Relaxed structures from a DFT study of a free-standing (100) film of 8 cation layers cut from rock salt (Fm-3m) MgO; 2×2 cell, with 1 × (3 O replaced by 2 N) on each face per 35 Å² cell

They can include metastable forms, forms that only their symmetry keeps from distorting, and reference structures, such as a clean host or a free molecule. Many lattices were held, and may come from another functional. Learned potentials proposed many of the starting structures, and made any amorphous part.

A film (32 Mg, 4 N and 26 O atoms), relaxed in r2SCAN+rVV10:
62
Lattice="5.9211 0 0 0 5.9211 0 0 0 29" pbc="T T F"
N 5.914 2.944 6.989
N 2.953 5.904 6.989
Mg 1.588 1.578 7.077
Mg 4.318 1.579 7.078
Mg 1.588 4.309 7.078
Mg 4.318 4.309 7.077
O 2.953 2.944 7.242
O 1.445 1.437 9.247
O 4.461 1.437 9.247
Mg 5.914 2.946 9.16
O 1.445 4.453 9.247
O 4.462 4.454 9.247
Mg 2.953 5.906 9.16
Mg 2.953 2.945 9.272
Mg 5.914 5.906 9.419
O 2.953 2.947 11.34
Mg 1.477 1.471 11.357
Mg 4.43 1.471 11.356
O 5.914 2.947 11.35
Mg 1.477 4.423 11.356
Mg 4.429 4.423 11.357
O 2.953 5.908 11.35
O 5.914 5.908 11.401
Mg 5.914 2.949 13.448
Mg 2.953 5.908 13.448
O 1.476 1.471 13.453
O 4.431 1.471 13.453
Mg 2.953 2.949 13.458
O 1.476 4.425 13.45
O 4.43 4.425 13.453
Mg 5.915 5.908 13.461
Mg 4.433 1.469 15.539
O 2.95 2.951 15.55
O 5.917 2.951 15.547
Mg 1.474 4.428 15.542
O 2.95 5.906 15.547
O 5.917 5.906 15.547
Mg 1.474 1.469 15.552
Mg 4.433 4.428 15.552
O 1.473 1.467 17.65
O 4.434 1.467 17.599
Mg 2.949 2.952 17.644
Mg 5.918 2.952 17.643
O 4.434 4.428 17.65
Mg 2.949 5.904 17.643
Mg 5.918 5.904 17.644
O 1.473 4.428 17.66
Mg 4.434 1.466 19.581
Mg 1.473 4.427 19.728
O 2.981 0.014 19.753
O 5.886 0.014 19.753
Mg 1.473 1.466 19.84
O 2.981 2.919 19.753
O 5.886 2.918 19.753
Mg 4.434 4.427 19.84
O 1.473 4.425 21.758
Mg 0.108 3.06 21.923
Mg 2.838 3.06 21.922
Mg 0.108 5.79 21.922
Mg 2.838 5.79 21.923
N 1.473 1.465 22.011
N 4.434 4.425 22.011
